Relaxed structures from a DFT study of perovskite SrTiO3; (110) film clamped to the lattice of LaNiO3

They can include metastable forms, forms that only their symmetry keeps from distorting, and reference structures, such as a clean host or a free molecule. Many lattices were held, and may come from another functional. Learned potentials proposed many of the starting structures, and made any amorphous part.

A crystal, started in the perovskite structure (SrTiO3), relaxed in PBEsol while clamped as a (110) film:
{"group": "Cm", "cell": {"a": 7.758, "b": 7.591, "c": 5.368, "beta": 133.78}, "sites": [["O", "2a", 0.0372, 0, 0.5289], ["O", "2a", 0.4473, 0, 0.439], ["O", "4b", 0.2419, 0.2725, 0.4838], ["O", "4b", 0.2419, 0.2724, 0.9833], ["Sr", "2a", 0.4854, 0, 0.9771], ["Sr", "2a", 0.4888, 0.5, 0.9804], ["Ti", "4b", 0.4827, 0.2507, 0.4743]]}

A crystal, started in the perovskite structure (SrTiO3), relaxed in r2SCAN+rVV10 while clamped as a (110) film:
{"group": "Cm", "cell": {"a": 7.766, "b": 7.611, "c": 5.382, "beta": 133.87}, "sites": [["O", "2a", 0.0488, 0.5, 0.5265], ["O", "2a", 0.4704, 0.5, 0.4484], ["O", "4b", 0.2597, 0.2307, 0.9877], ["O", "4b", 0.2598, 0.2305, 0.4877], ["Sr", "2a", 0.0099, 0, 0.9879], ["Sr", "2a", 0.0136, 0.5, 0.9916], ["Ti", "4b", 0.0134, 0.2497, 0.4914]]}

A crystal, started in the perovskite structure (SrTiO3), relaxed in LDA while clamped as a (110) film:
{"group": "Imma", "cell": {"a": 5.316, "b": 7.517, "c": 5.555}, "sites": [["O", "4e", 0, 0.25, 0.9517], ["O", "8g", 0.25, 0.0241, 0.25], ["Sr", "4e", 0, 0.25, 0.5017], ["Ti", "4a", 0, 0, 0]]}
